Relaxed crystal structures

Ti2Se5 (R-3m), relaxed in r2SCAN+rVV10:
{"group": "R-3m", "cell": {"a": 3.444, "c": 44.927}, "sites": [["Ti", "6c", 0, 0, 0.4317], ["Se", "3a", 0, 0, 0], ["Se", "6c", 0, 0, 0.1333], ["Se", "6c", 0, 0, 0.2697]]}

Ti2Se5 (P21/m), relaxed in r2SCAN+rVV10:
{"group": "P2_1/m", "cell": {"a": 9.099, "b": 3.554, "c": 10.454, "beta": 113.76}, "sites": [["Ti", "2e", 0.2306, 0.25, 0.1302], ["Ti", "2e", 0.0864, 0.75, 0.4007], ["Se", "2e", 0.0228, 0.75, 0.1342], ["Se", "2e", 0.3253, 0.75, -0.0041], ["Se", "2e", 0.46, 0.75, 0.2384], ["Se", "2e", 0.2884, 0.25, 0.4188], ["Se", "2e", 0.1372, 0.75, 0.6535]]}

Ti2Se5 (P1), relaxed in r2SCAN+rVV10:
{"group": "P1", "cell": {"a": 10.583, "b": 7.045, "c": 23.049, "alpha": 90.49, "beta": 86.75, "gamma": 60.43}, "sites": [["Ti", "1a", 0, 0, 0.2389], ["Ti", "1a", 0.3327, -0.0002, 0.238], ["Ti", "1a", 0.6666, -0.0013, 0.239], ["Ti", "1a", 0.0081, 0.4993, 0.2382], ["Ti", "1a", 0.3411, 0.499, 0.2382], ["Ti", "1a", 0.6737, 0.499, 0.2395], ["Ti", "1a", -0.038, 0.0428, 0.5039], ["Ti", "1a", 0.2953, 0.0429, 0.5039], ["Ti", "1a", 0.6287, 0.0428, 0.5039], ["Ti", "1a", -0.0454, 0.543, 0.504], ["Ti", "1a", 0.2879, 0.543, 0.504], ["Ti", "1a", 0.6213, 0.543, 0.504], ["Ti", "1a", -0.0915, 0.0872, 0.7694], ["Ti", "1a", 0.2418, 0.0872, 0.769], ["Ti", "1a", 0.5763, 0.0863, 0.7694], ["Ti", "1a", -0.0833, 0.5862, 0.7696], ["Ti", "1a", 0.2505, 0.5871, 0.7684], ["Ti", "1a", 0.5829, 0.5875, 0.7694], ["Se", "1a", 0.1054, 0.1771, 0.3048], ["Se", "1a", 0.4376, 0.1769, 0.3047], ["Se", "1a", 0.7717, 0.1758, 0.3054], ["Se", "1a", 0.1029, 0.6762, 0.3048], ["Se", "1a", 0.4348, 0.6776, 0.3048], ["Se", "1a", 0.7697, 0.6767, 0.3052], ["Se", "1a", 0.0567, 0.2207, 0.5704], ["Se", "1a", 0.3901, 0.2206, 0.5704], ["Se", "1a", 0.7234, 0.2206, 0.5704], ["Se", "1a", 0.0591, 0.7206, 0.5704], ["Se", "1a", 0.3925, 0.7205, 0.5704], ["Se", "1a", 0.7258, 0.7206, 0.5704], ["Se", "1a", 0.0133, 0.2634, 0.836], ["Se", "1a", 0.3474, 0.2653, 0.8353], ["Se", "1a", 0.68, 0.2648, 0.8361], ["Se", "1a", 0.0125, 0.7627, 0.8355], ["Se", "1a", 0.3426, 0.7663, 0.8353], ["Se", "1a", 0.6776, 0.7644, 0.8367], ["Se", "1a", 0.2367, 0.3217, 0.171], ["Se", "1a", 0.5711, 0.3198, 0.1723], ["Se", "1a", 0.9017, 0.3228, 0.173], ["Se", "1a", 0.2383, 0.8221, 0.1718], ["Se", "1a", 0.5728, 0.8197, 0.1722], ["Se", "1a", 0.9063, 0.8216, 0.172], ["Se", "1a", 0.1932, 0.3652, 0.4376], ["Se", "1a", 0.5265, 0.3653, 0.4375], ["Se", "1a", 0.8599, 0.3652, 0.4375], ["Se", "1a", 0.1909, 0.8653, 0.4375], ["Se", "1a", 0.5241, 0.8653, 0.4375], ["Se", "1a", 0.8575, 0.8653, 0.4375], ["Se", "1a", 0.1445, 0.4094, 0.7028], ["Se", "1a", 0.4794, 0.4085, 0.7028], ["Se", "1a", 0.8115, 0.4093, 0.7031], ["Se", "1a", 0.1469, 0.91, 0.7025], ["Se", "1a", 0.4812, 0.9092, 0.703], ["Se", "1a", 0.8142, 0.9083, 0.7032], ["Se", "1a", 0.8476, 0.2825, 0.0097], ["Se", "1a", 0.0882, 0.165, 0.0388], ["Se", "1a", 0.1801, 0.3069, 0.9655], ["Se", "1a", 0.1811, 0.6159, 0.0067], ["Se", "1a", 0.4205, 0.4964, 0.0373], ["Se", "1a", 0.5235, 0.6292, 0.9666], ["Se", "1a", 0.5091, 0.9518, 0.0066], ["Se", "1a", 0.7391, 0.8495, 0.0434], ["Se", "1a", 0.8475, 0.9703, 0.9706]]}

Ti2Se5 (P21/m), relaxed in r2SCAN+rVV10:
{"group": "P2_1/m", "cell": {"a": 9.125, "b": 3.548, "c": 20.66, "beta": 112.58}, "sites": [["Ti", "2e", 0.3811, 0.25, 0.2016], ["Ti", "2e", 0.9263, 0.75, 0.0774], ["Ti", "2e", 0.2453, 0.75, 0.3398], ["Ti", "2e", 0.079, 0.25, 0.4446], ["Se", "2e", 0.1773, 0.75, 0.2054], ["Se", "2e", 0.1236, 0.25, 0.0657], ["Se", "2e", 0.4725, 0.75, 0.1329], ["Se", "2e", 0.8367, 0.25, 0.1488], ["Se", "2e", 0.6097, 0.75, 0.2538], ["Se", "2e", 0.7003, 0.25, 0.0279], ["Se", "2e", 0.4452, 0.25, 0.3479], ["Se", "2e", 0.025, 0.25, 0.3153], ["Se", "2e", 0.296, 0.75, 0.4684], ["Se", "2e", 0.8644, 0.75, 0.4236]]}

Ti2Se5 (Cmcm), relaxed in r2SCAN+rVV10:
{"group": "Cmcm", "cell": {"a": 3.53, "b": 19.152, "c": 9.953}, "sites": [["Ti", "4a", 0, 0, 0], ["Ti", "4c", 0, 0.6329, 0.25], ["Se", "4c", 0, 0.0324, 0.25], ["Se", "8f", 0, 0.2127, 0.1334], ["Se", "8f", 0, 0.5928, 0.9687]]}

Ti2Se5 (C2/m), relaxed in r2SCAN+rVV10:
{"group": "C2/m", "cell": {"a": 19.191, "b": 3.549, "c": 10.421, "beta": 114.93}, "sites": [["Ti", "4i", 0.3603, 0, 0.1348], ["Ti", "4i", 0.7914, 0, 0.402], ["Se", "4i", 0.7606, 0, 0.1341], ["Se", "4i", 0.9076, 0, 0.0036], ["Se", "4i", 0.9695, 0, 0.2494], ["Se", "4i", 0.3882, 0, 0.4257], ["Se", "4i", 0.8156, 0, 0.657]]}

Ti2Se5 (P-3m1), relaxed in r2SCAN+rVV10:
{"group": "P-3m1", "cell": {"a": 3.566, "c": 42.673}, "sites": [["Ti", "2c", 0, 0, 0.145], ["Ti", "2c", 0, 0, 0.287], ["Ti", "2c", 0, 0, 0.429], ["Se", "1a", 0, 0, 0], ["Se", "2d", "1/3", "2/3", 0.038], ["Se", "2d", "1/3", "2/3", 0.1804], ["Se", "2d", "1/3", "2/3", 0.3224], ["Se", "2d", "1/3", "2/3", 0.4644], ["Se", "2d", "1/3", "2/3", 0.6065], ["Se", "2d", "1/3", "2/3", 0.7485], ["Se", "2d", "1/3", "2/3", 0.8905]]}

Ti2Se5 (P21/m), relaxed in r2SCAN:
{"group": "P2_1/m", "cell": {"a": 9.334, "b": 3.572, "c": 10.523, "beta": 112.98}, "sites": [["Ti", "2e", 0.2235, 0.25, 0.1277], ["Ti", "2e", 0.0835, 0.75, 0.3995], ["Se", "2e", 0.0219, 0.75, 0.1337], ["Se", "2e", 0.3193, 0.75, -0.0049], ["Se", "2e", 0.4452, 0.75, 0.234], ["Se", "2e", 0.2781, 0.25, 0.4142], ["Se", "2e", 0.1332, 0.75, 0.6505]]}

Ti2Se5 (P-1), relaxed in r2SCAN+rVV10:
{"group": "P-1", "cell": {"a": 9.111, "b": 3.547, "c": 10.46, "alpha": 90.01, "beta": 113.76, "gamma": 89.96}, "sites": [["Ti", "2i", 0.2306, 0.2486, 0.1308], ["Ti", "2i", 0.0851, 0.7702, 0.3994], ["Se", "2i", 0.0222, 0.7508, 0.134], ["Se", "2i", 0.3253, 0.7488, -0.0036], ["Se", "2i", 0.4596, 0.7493, 0.2388], ["Se", "2i", 0.2886, 0.2492, 0.4187], ["Se", "2i", 0.1383, 0.7555, 0.6532]]}

Ti2Se5 (P-1), relaxed in r2SCAN+rVV10:
{"group": "P-1", "cell": {"a": 9.131, "b": 3.545, "c": 20.679, "alpha": 90.01, "beta": 112.6, "gamma": 90}, "sites": [["Ti", "2i", 0.3808, 0.2493, 0.2019], ["Ti", "2i", 0.9261, 0.7502, 0.0773], ["Ti", "2i", 0.2442, 0.7695, 0.339], ["Ti", "2i", 0.0791, 0.2315, 0.4446], ["Se", "2i", 0.1766, 0.751, 0.2053], ["Se", "2i", 0.1233, 0.25, 0.0657], ["Se", "2i", 0.4722, 0.7494, 0.1332], ["Se", "2i", 0.836, 0.2501, 0.1485], ["Se", "2i", 0.6093, 0.7503, 0.254], ["Se", "2i", 0.7001, 0.2499, 0.0276], ["Se", "2i", 0.4454, 0.2507, 0.348], ["Se", "2i", 0.0236, 0.2455, 0.3153], ["Se", "2i", 0.2962, 0.7553, 0.468], ["Se", "2i", 0.8639, 0.7542, 0.4238]]}
